Relaxed structures: P63mc CdS(10-10) on F-43m SiC(100)

2 cells of CdS(10-10) on 6 of SiC(100), with [1-210] along [001]; the film is strained by +4.9% and −3.5% in the plane and −1.1% along its normal. The learned potential PET-MAD placed the film on the substrate, for up to three pairs of terminations. DFT then relaxed up to 6 Å on each side of the interface, with the rest of the substrate held and the rest of the film rigid, and the same atoms of each slab alone.

The strained slab of P63mc CdS(10-10) alone (24 Cd and 24 S atoms), relaxed in r2SCAN+rVV10:
48
Lattice="3.0762 3.0762 0 -9.2285 9.2285 0 0 0 33.6" pbc="T T F"
S -2.556 3.188 7.258
S -7.169 7.801 7.26
Cd -0.917 1.552 7.94
Cd -5.53 6.165 7.94
Cd -1.401 5.109 8.414
Cd -6.014 9.724 8.415
S 1.389 2.323 8.516
S -3.225 6.936 8.518
S -0.923 4.623 10.918
S -5.536 9.236 10.919
Cd 0.875 2.832 10.966
Cd -3.738 7.445 10.966
S -0.123 0.755 12.011
S -4.737 5.369 12.011
Cd -2.939 3.56 12.05
Cd -7.553 8.174 12.05
Cd -0.63 1.254 14.444
Cd -5.245 5.869 14.444
S -2.432 3.061 14.484
S -7.046 7.675 14.484
S 1.415 2.293 15.564
Cd -1.401 5.098 15.604
S -3.199 6.907 15.564
Cd -6.015 9.712 15.604
Cd 0.908 2.792 17.997
S -0.894 4.599 18.037
Cd -3.707 7.407 17.997
S -5.508 9.213 18.037
S -0.123 0.755 19.118
S -4.737 5.369 19.118
Cd -2.939 3.56 19.157
Cd -7.553 8.174 19.157
Cd -0.63 1.254 21.551
S -2.432 3.061 21.591
Cd -5.245 5.869 21.551
S -7.046 7.675 21.591
Cd -1.432 5.136 22.634
Cd -6.046 9.751 22.634
S 1.386 2.316 22.686
S -3.228 6.93 22.686
S -0.92 4.63 25.083
S -5.534 9.244 25.083
Cd 0.906 2.804 25.185
Cd -3.709 7.418 25.185
Cd -3.228 3.862 25.663
Cd -7.843 8.477 25.663
S -0.253 0.885 26.342
S -4.867 5.499 26.342

The interface (54 C, 24 Cd, 24 S and 54 Si atoms), relaxed in r2SCAN+rVV10:
156
Lattice="3.0762 3.0762 0 -9.2285 9.2285 0 0 0 53.76" pbc="T T F"
Si 1.528 1.548 6.739
Si -1.548 4.625 6.739
Si -4.624 7.701 6.739
C 1.538 2.413 8.382
C -1.538 3.746 8.379
C -1.538 5.489 8.382
C -4.614 6.822 8.379
C -4.614 8.565 8.382
C -7.69 9.898 8.379
Si 0 0.004 9.319
Si -3.076 3.081 9.319
Si -0.001 3.078 9.319
Si -6.152 6.157 9.319
Si -3.078 6.155 9.319
Si -6.154 9.231 9.319
C -0.082 1.541 10.425
C -3.158 4.617 10.425
C 0.082 4.617 10.423
C -6.234 7.693 10.425
C -2.994 7.693 10.423
C -6.071 10.769 10.423
Si 1.538 1.54 11.486
Si -1.539 4.617 11.486
Si -4.615 7.693 11.486
Si -1.538 1.54 11.556
Si -4.615 4.616 11.556
Si -7.691 7.692 11.556
C -1.538 3.093 12.605
C 1.538 3.063 12.606
C -1.538 6.139 12.606
C -4.615 6.169 12.605
C -7.691 9.245 12.605
C -4.615 9.216 12.606
Si 0 0 13.691
Si -3.076 3.076 13.691
Si 0 3.076 13.691
Si -6.152 6.152 13.691
Si -3.076 6.152 13.691
Si -6.152 9.229 13.691
C 0 1.538 14.779
C -3.076 4.614 14.779
C 0 4.614 14.779
C -6.152 7.69 14.779
C -3.076 7.69 14.779
C -6.152 10.767 14.779
Si -1.538 1.538 15.867
Si 1.538 1.538 15.867
Si -4.614 4.614 15.867
Si -1.538 4.614 15.867
Si -7.69 7.69 15.867
Si -4.614 7.69 15.867
C -1.538 3.076 16.954
C 1.538 3.076 16.954
C -4.614 6.152 16.954
C -1.538 6.152 16.954
C -7.69 9.229 16.954
C -4.614 9.229 16.954
Si 0 0 18.042
Si -3.076 3.076 18.042
Si 0 3.076 18.042
Si -6.152 6.152 18.042
Si -3.076 6.152 18.042
Si -6.152 9.229 18.042
C 0 1.538 19.129
C -3.076 4.614 19.129
C 0 4.614 19.129
C -6.152 7.69 19.129
C -3.076 7.69 19.129
C -6.152 10.767 19.129
Si -1.538 1.538 20.217
Si 1.538 1.538 20.217
Si -4.614 4.614 20.217
Si -1.538 4.614 20.217
Si -7.69 7.69 20.217
Si -4.614 7.69 20.217
C -1.541 3.084 21.309
C 1.53 3.081 21.297
C -4.607 6.148 21.314
C -1.542 6.155 21.318
C -7.687 9.225 21.294
C -4.612 9.223 21.304
Si -3.076 3.084 22.402
Si -0.001 3.089 22.394
Si 3.075 3.075 22.368
Si -3.076 6.155 22.419
Si -6.154 9.22 22.388
Si -3.074 9.224 22.394
C -0.002 1.533 23.447
C -6.16 10.772 23.438
C -3.076 4.607 23.521
C 0.012 4.639 23.499
C -6.149 7.666 23.48
C -3.085 7.709 23.514
Si 1.531 1.542 24.528
Si -4.637 10.774 24.536
Si -1.496 1.538 24.577
Si -1.516 4.607 24.601
Si -4.635 7.716 24.607
Si -1.553 7.691 24.607
C -7.706 9.22 25.546
C 1.553 3.064 25.607
C -1.427 3.064 25.672
C -4.587 6.174 25.708
C -1.571 6.162 25.685
C -4.715 9.266 25.659
Si -6.262 9.378 26.517
Si 0.098 3.166 26.566
Si -3.074 5.987 26.575
Cd 0.069 6.002 27.216
Cd -6.204 6.252 27.224
Cd -9.185 9.214 27.302
S -2.85 5.16 28.51
S -6.701 9.967 28.454
S 0.412 3.808 28.561
S -3.961 8.484 29.346
Cd -1.848 7.516 29.841
S -5.882 11.422 31.537
Cd 0.93 4.581 31.555
Cd -4.092 9.684 31.613
S -0.883 6.404 31.775
S -0.296 2.743 32.686
Cd -3.111 5.547 32.726
S -4.91 7.357 32.686
Cd -7.726 10.162 32.726
Cd -0.803 3.242 35.119
Cd -5.417 7.856 35.119
S -2.604 5.048 35.159
S -7.218 9.663 35.159
S 1.242 4.281 36.239
S -3.372 8.895 36.239
Cd -1.573 7.085 36.279
Cd -6.188 11.7 36.279
Cd 0.735 4.78 38.672
S -1.066 6.587 38.713
Cd -3.879 9.394 38.672
S -5.68 11.201 38.713
S -0.296 2.743 39.793
Cd -3.111 5.547 39.833
S -4.91 7.357 39.793
Cd -7.726 10.162 39.833
Cd -0.803 3.242 42.226
Cd -5.417 7.856 42.226
S -2.604 5.048 42.266
S -7.218 9.663 42.266
Cd -1.605 7.124 43.309
Cd -6.219 11.738 43.309
S 1.214 4.304 43.361
S -3.401 8.918 43.361
S -1.092 6.618 45.758
S -5.706 11.232 45.758
Cd 0.733 4.791 45.86
Cd -3.881 9.405 45.86
Cd 1.214 1.236 46.338
Cd -3.401 5.85 46.338
S -0.425 2.873 47.017
S -5.04 7.487 47.017
